Relaxed point defects in ZnTiN2 (Pna21)

Each is one defect in a periodic cell, named by the atoms that it adds and removes. Nearby atoms may have rearranged, and its site needn't be the most stable one. Unless it was free, the lattice is the bulk crystal's, which may come from another functional.

Ti in place of one N atom (N31Ti17Zn16, charge -2, atomic moments summing to 0.9 μB), loosely relaxed in r2SCAN:
64
Lattice="-5.6534 -6.5253 5.1887 5.6534 -6.5253 5.1887 -5.6534 6.5253 5.1887" pbc="T T T"
Zn -0.513 -0.596 2.424
N -2.314 2.358 3.117
N -2.433 -0.794 3.226
N 0.42 -2.447 3.325
Zn -2.334 -4.084 5.122
Ti -2.27 -0.821 5.149
Zn -2.383 2.477 5.122
Ti -5.194 4.081 5.132
Zn 0.509 -5.752 5.177
Zn -5.185 -5.709 5.23
Zn 3.308 -4.045 5.218
Ti -5.118 -2.456 5.242
Zn -5.088 0.835 5.203
Ti 0.384 -2.652 5.336
N -3.23 -5.783 5.731
N -3.247 -2.387 5.729
N -0.438 -0.931 5.711
N 2.431 -5.777 5.837
N -6.066 -4.001 5.848
N -5.971 -0.856 5.817
N -3.16 0.762 5.858
N -6.051 2.523 5.851
N -0.505 -4.226 5.975
Zn -3.271 -8.996 7.711
Ti -3.334 -5.57 7.668
Zn 2.301 -8.983 7.775
Zn -0.545 -7.324 7.799
Ti 2.374 -5.725 7.788
Ti -5.986 -4.212 7.809
Zn -3.333 -2.497 7.769
Zn -6.109 -0.81 7.823
Zn -0.475 -0.814 7.758
Ti -3.297 0.821 7.771
Ti -6.104 2.502 7.796
Ti -0.481 -4.154 7.858
N -5.148 0.906 8.335
N -7.978 2.38 8.273
N 0.522 -5.709 8.376
N -2.309 -4.109 8.386
N 0.431 -2.531 8.405
N -8.068 -0.763 8.393
N -2.439 -0.764 8.412
N -2.367 2.391 8.372
N 0.395 -9.001 8.512
N -2.479 -7.252 8.531
N -5.267 -2.53 8.467
Ti -4.423 -7.21 9.409
Zn -5.412 -5.255 10.286
Ti -8.009 -0.816 10.323
Ti -2.406 -0.842 10.336
Zn -2.37 -4.107 10.393
Ti -5.205 -2.404 10.377
Ti -2.172 -7.352 10.481
N -0.562 -0.908 10.813
N -3.362 -8.859 10.872
N -9.008 -2.363 10.904
N -3.36 -2.408 10.933
N -6.174 -0.853 10.936
N -3.278 -5.848 11.014
N -6.216 -3.795 11.221
Zn -3.282 -9.016 12.928
Ti -3.323 -5.719 12.935
Ti -6.153 -4.044 13.098
N -5.165 -5.657 13.518

Ti in place of one Zn atom (N32Ti17Zn15, charge +1, atomic moments summing to 0.8 μB), loosely relaxed in r2SCAN:
64
Lattice="-5.6534 -6.5253 5.1887 5.6534 -6.5253 5.1887 -5.6534 6.5253 5.1887" pbc="T T T"
Zn -0.493 -0.82 2.617
N -2.327 2.385 3.143
N 0.406 -2.509 3.26
N -2.42 -0.75 3.256
Zn 0.481 -5.714 5.18
Zn 3.285 -4.077 5.169
Zn -2.317 -4.042 5.175
Ti -5.172 -2.418 5.178
Ti 0.481 -2.44 5.189
Ti -2.351 -0.818 5.186
Zn -5.163 0.811 5.184
Zn -2.32 2.434 5.188
Ti -5.157 4.053 5.189
Ti -5.154 -5.715 5.256
N -3.328 -2.382 5.741
N -6.156 -0.873 5.736
N -0.497 -0.874 5.749
N -6.117 5.694 5.717
N -3.264 -5.776 5.839
N -6.031 -4.051 5.843
N 2.423 -5.784 5.854
N -0.402 -4.009 5.858
N -3.229 0.743 5.858
N -6.059 2.515 5.863
Zn -3.313 -8.969 7.771
Zn 2.341 -8.98 7.777
Zn -0.49 -7.32 7.779
Ti -3.289 -5.697 7.81
Ti 2.351 -5.708 7.784
Ti -6.138 -4.069 7.806
Ti -0.469 -4.083 7.785
Zn -3.313 -2.452 7.784
Zn -6.118 -0.806 7.772
Zn -0.505 -0.836 7.784
Ti -3.296 0.828 7.781
Ti -6.122 2.44 7.788
N -5.16 -5.637 8.301
N 0.503 -5.643 8.334
N -2.32 -4.135 8.339
N -5.142 0.88 8.332
N -7.98 2.381 8.333
N -2.324 2.402 8.328
N 0.403 -9.018 8.453
N -2.424 -7.269 8.454
N -5.246 -2.509 8.461
N 0.419 -2.517 8.463
N -8.051 -0.756 8.452
N -2.426 -0.747 8.465
Ti -2.358 -7.339 10.385
Zn -5.169 -5.715 10.385
Zn -2.345 -4.089 10.384
Ti -5.179 -2.45 10.385
Ti -7.986 -0.836 10.365
Ti -2.373 -0.826 10.376
N -3.319 -8.919 10.925
N -8.969 -2.401 10.91
N -3.322 -2.391 10.926
N -6.151 -0.878 10.93
N -3.248 -5.781 11.075
N -6.048 -4.025 11.07
Zn -3.305 -8.979 12.964
Ti -3.294 -5.716 13.006
Ti -6.129 -4.068 12.996
N -5.171 -5.654 13.647

Ti in place of one Zn atom (N80Ti41Zn39, charge +2), relaxed in r2SCAN:
160
Lattice="0 13.0505 0 5.6534 6.5253 -10.3773 -11.3069 6.5253 -5.1887" pbc="T T T"
Zn -3.305 10.586 -12.966
Zn -0.476 12.247 -12.962
Ti -0.471 15.494 -12.963
Zn -3.313 17.132 -12.964
Zn -6.151 18.784 -12.954
Zn -0.487 18.769 -12.971
Ti -3.294 20.398 -12.963
Ti -6.127 22.017 -12.953
Ti -0.47 22.022 -12.963
Zn -6.156 12.229 -12.915
Ti -3.296 13.879 -12.928
Ti -6.138 15.504 -12.919
N -5.151 13.934 -12.444
N 0.503 13.935 -12.413
N -2.332 15.435 -12.42
N -5.147 20.457 -12.417
N 0.508 20.454 -12.415
N -2.318 21.962 -12.417
N -5.242 10.546 -12.311
N 0.4 10.545 -12.29
N -2.426 12.306 -12.316
N -5.256 17.069 -12.307
N 0.4 17.065 -12.295
N -2.422 18.824 -12.299
Zn -2.335 8.981 -10.373
Zn 3.25 8.978 -10.384
Ti -5.177 10.61 -10.373
Ti 0.469 10.612 -10.362
Ti -8.012 12.227 -10.365
Ti -2.351 12.228 -10.371
Ti 3.295 12.232 -10.364
Zn -5.162 13.859 -10.361
Zn 0.487 13.862 -10.368
Zn -8.001 15.504 -10.358
Zn -2.335 15.513 -10.365
Zn 3.309 15.499 -10.37
Ti -5.181 17.141 -10.366
Ti 0.468 17.134 -10.366
Ti -8.011 18.758 -10.358
Ti -2.355 18.756 -10.369
Ti 3.268 18.754 -10.361
Zn -5.157 20.386 -10.375
Zn 0.465 20.383 -10.372
Zn -7.996 22.024 -10.363
N -3.33 10.669 -9.825
N 2.328 10.664 -9.81
N -6.158 12.175 -9.838
N -0.507 12.177 -9.816
N 5.155 12.17 -9.812
N -3.336 17.192 -9.823
N 2.327 17.193 -9.81
N -6.161 18.703 -9.82
N -0.506 18.694 -9.817
N 5.185 18.775 -9.827
N 2.411 7.269 -9.7
N -6.056 9.038 -9.705
N -0.402 9.04 -9.696
N 5.257 8.965 -9.715
N -3.228 13.802 -9.719
N 2.421 13.802 -9.695
N -6.055 15.562 -9.72
N -0.405 15.564 -9.7
N 5.252 15.571 -9.701
N -3.227 20.33 -9.703
Ti 2.345 7.345 -7.763
Ti -3.293 7.351 -7.776
Ti -6.12 8.965 -7.781
Ti -0.474 8.973 -7.768
Zn -8.97 10.603 -7.784
Zn -3.311 10.602 -7.777
Zn 2.326 10.61 -7.764
Zn -6.138 12.24 -7.788
Zn -0.489 12.25 -7.771
Ti -8.956 13.869 -7.775
Ti -3.296 13.873 -7.781
Ti 2.35 13.875 -7.768
Ti -6.122 15.491 -7.784
Ti -0.475 15.492 -7.772
Zn -8.957 17.114 -7.779
Zn -3.309 17.125 -7.776
Zn 2.328 17.113 -7.762
Zn -6.117 18.766 -7.784
Zn -0.491 18.766 -7.773
Ti -8.94 20.39 -7.752
N -5.148 7.406 -7.23
N 0.504 7.402 -7.22
N -7.987 8.9 -7.227
N -2.321 8.916 -7.224
N 3.329 8.918 -7.224
N -5.147 13.927 -7.238
N 0.504 13.932 -7.208
N -7.972 15.432 -7.234
N -2.322 15.435 -7.221
N 3.333 15.435 -7.216
N 3.225 5.773 -7.112
N -5.252 10.537 -7.111
N 0.398 10.547 -7.092
N -8.075 12.296 -7.109
N -2.424 12.305 -7.101
N 3.227 12.305 -7.093
N -5.248 17.061 -7.109
N 0.398 17.063 -7.093
N -8.061 18.827 -7.088
N -2.423 18.828 -7.104
Ti 0.469 4.079 -5.169
Ti -2.355 5.707 -5.179
Zn -5.157 7.34 -5.19
Zn 0.48 7.333 -5.174
Zn -7.974 9.016 -5.2
Zn -2.338 8.983 -5.182
Ti -10.835 10.628 -5.171
Ti -5.182 10.61 -5.184
Ti 0.47 10.614 -5.168
Ti -8.004 12.236 -5.184
Ti -2.355 12.234 -5.176
Zn -10.815 13.861 -5.183
Zn -5.162 13.86 -5.194
Zn 0.481 13.856 -5.174
Zn -7.969 15.48 -5.196
Zn -2.339 15.504 -5.18
Ti -10.817 17.116 -5.169
Ti -5.178 17.132 -5.184
Ti -7.995 18.733 -5.176
Ti -10.827 7.342 -5.109
N 2.318 4.137 -4.628
N -0.505 5.642 -4.625
N -6.17 5.656 -4.631
N -9.003 10.666 -4.636
N -3.335 10.671 -4.631
N 2.322 10.669 -4.624
N -6.159 12.175 -4.638
N -0.505 12.182 -4.593
N -8.969 17.173 -4.648
N -3.333 17.189 -4.634
N -8.974 7.284 -4.545
N -3.232 7.28 -4.508
N 2.42 7.273 -4.514
N -6.071 9.033 -4.515
N -0.403 9.041 -4.498
N -8.882 13.801 -4.516
N -3.234 13.803 -4.502
N 2.408 13.802 -4.471
N -6.048 15.562 -4.513
N -0.404 15.55 -4.468
Ti -0.486 2.46 -2.563
Zn -3.329 4.089 -2.595
Zn -0.501 5.729 -2.59
Ti -3.301 7.351 -2.583
Ti -0.474 8.967 -2.576
Zn -3.323 10.591 -2.592
Zn -0.516 12.211 -2.573
Ti -3.307 13.877 -2.585
N -2.319 2.403 -2.036
N 0.5 7.402 -2.033
N -2.32 8.915 -2.033
N 0.395 4.021 -1.898
N -2.428 5.777 -1.909
N 0.418 10.544 -1.887
N -2.435 12.3 -1.896
N 0.496 13.924 -1.86

Zn in place of one Ti atom (N80Ti39Zn41, charge -2), relaxed in r2SCAN:
160
Lattice="0 13.0505 0 5.6534 6.5253 -10.3773 -11.3069 6.5253 -5.1887" pbc="T T T"
Zn -3.312 10.598 -12.975
Zn -0.488 12.245 -12.969
Zn -6.129 12.257 -12.98
Ti -3.295 13.876 -12.977
Ti -6.127 15.495 -13.005
Ti -0.477 15.494 -12.966
Zn -3.338 17.135 -13.02
Zn -6.151 18.758 -13.023
Zn -0.496 18.768 -12.975
Ti -3.31 20.397 -12.975
Ti -6.125 22.023 -12.973
Ti -0.477 22.018 -12.967
N -5.127 13.92 -12.414
N 0.498 13.929 -12.414
N -2.322 15.441 -12.415
N -5.157 20.46 -12.419
N 0.498 20.456 -12.416
N -2.324 21.964 -12.419
N -5.246 10.546 -12.3
N 0.399 10.54 -12.303
N -2.421 12.299 -12.297
N -5.247 17.087 -12.29
N 0.403 17.068 -12.292
N -2.422 18.833 -12.287
Zn -2.34 8.979 -10.38
Zn 3.345 8.983 -10.363
Ti -5.177 10.61 -10.376
Ti 0.472 10.606 -10.373
Ti -8.001 12.23 -10.379
Ti -2.353 12.233 -10.374
Ti 3.307 12.234 -10.379
Zn -5.16 13.865 -10.389
Zn 0.485 13.864 -10.369
Zn -7.987 15.497 -10.391
Zn -2.34 15.511 -10.38
Zn 3.314 15.5 -10.368
Ti -5.182 17.138 -10.387
Ti 0.469 17.135 -10.366
Ti -8.012 18.755 -10.372
Ti -2.357 18.757 -10.373
Ti 3.3 18.756 -10.37
Zn -5.166 20.381 -10.388
Zn 0.484 20.385 -10.373
Zn -7.984 22.02 -10.388
N -3.328 10.667 -9.823
N 2.302 10.651 -9.826
N -6.148 12.174 -9.831
N -0.509 12.176 -9.822
N 5.073 12.238 -9.826
N -3.33 17.193 -9.823
N 2.318 17.191 -9.823
N -6.161 18.704 -9.825
N -0.507 18.699 -9.818
N 5.149 18.692 -9.831
N 2.408 7.265 -9.706
N -6.051 9.036 -9.71
N -0.412 9.033 -9.7
N 5.21 8.977 -9.664
N -3.226 13.805 -9.699
N 2.402 13.818 -9.698
N -6.059 15.558 -9.703
N -0.408 15.568 -9.689
N 5.249 15.579 -9.706
N -3.235 20.332 -9.699
Ti -3.301 7.349 -7.775
Ti 2.351 7.347 -7.781
Ti -6.121 8.969 -7.782
Ti -0.477 8.97 -7.776
Zn -8.997 10.592 -7.799
Zn -3.321 10.603 -7.779
Zn 2.338 10.591 -7.793
Zn -6.157 12.238 -7.786
Zn -0.491 12.242 -7.782
Ti -8.954 13.864 -7.782
Ti -3.299 13.872 -7.776
Ti 2.352 13.871 -7.783
Ti -6.124 15.49 -7.783
Ti -0.472 15.499 -7.759
Zn -8.963 17.115 -7.784
Zn -3.319 17.127 -7.786
Zn 2.34 17.127 -7.777
Zn -6.14 18.762 -7.79
Zn -0.488 18.765 -7.774
Ti -8.944 20.397 -7.775
N -5.149 7.397 -7.232
N 0.496 7.406 -7.233
N -7.96 8.911 -7.245
N -2.327 8.917 -7.228
N 3.309 8.905 -7.231
N -5.149 13.922 -7.234
N 0.499 13.925 -7.235
N -7.969 15.431 -7.232
N -2.331 15.44 -7.232
N 3.333 15.438 -7.239
N 3.241 5.776 -7.117
N -5.251 10.544 -7.109
N 0.397 10.542 -7.105
N -8.087 12.291 -7.139
N -2.425 12.3 -7.102
N 3.213 12.296 -7.1
N -5.25 17.063 -7.107
N 0.407 17.069 -7.098
N -8.069 18.814 -7.111
N -2.427 18.826 -7.112
Ti 0.472 4.084 -5.155
Ti -2.361 5.712 -5.181
Zn -5.167 7.338 -5.19
Zn 0.49 7.34 -5.192
Zn -10.828 7.372 -5.179
Zn -8.011 9.014 -5.196
Zn -2.342 8.989 -5.184
Zn -10.847 10.613 -5.233
Ti -5.186 10.611 -5.177
Ti 0.471 10.609 -5.179
Ti -8.028 12.208 -5.186
Ti -2.358 12.235 -5.173
Zn -10.849 13.832 -5.183
Zn -5.17 13.85 -5.189
Zn 0.491 13.852 -5.193
Zn -8 15.489 -5.19
Zn -2.342 15.507 -5.188
Ti -10.831 17.138 -5.187
Ti -5.183 17.131 -5.181
Ti -8.003 18.756 -5.186
N 2.344 4.135 -4.674
N -0.516 5.667 -4.667
N -6.151 5.649 -4.635
N -8.92 10.681 -4.639
N -3.331 10.672 -4.629
N 2.321 10.657 -4.636
N -6.147 12.169 -4.633
N -0.507 12.171 -4.63
N -0.41 15.548 -4.561
N -8.978 17.189 -4.638
N -3.336 17.191 -4.638
N -8.868 7.277 -4.525
N -3.235 7.288 -4.523
N 2.42 7.274 -4.523
N -6.048 9.032 -4.511
N -0.407 9.038 -4.517
N -8.907 13.809 -4.51
N -3.234 13.807 -4.514
N 2.422 13.802 -4.52
N -6.059 15.557 -4.518
Ti -0.465 2.452 -2.606
Zn -3.31 4.077 -2.585
Zn -0.484 5.705 -2.599
Ti -3.302 7.354 -2.591
Ti -0.471 8.968 -2.587
Zn -3.315 10.603 -2.584
Zn -0.474 12.256 -2.582
Ti -3.297 13.884 -2.58
N 0.392 4.002 -2.083
N 0.504 7.41 -2.052
N -2.339 2.393 -2.041
N -2.426 5.791 -1.955
N -2.321 8.918 -2.037
N 0.533 13.924 -2.04
N 0.409 10.541 -1.927
N -2.417 12.305 -1.919
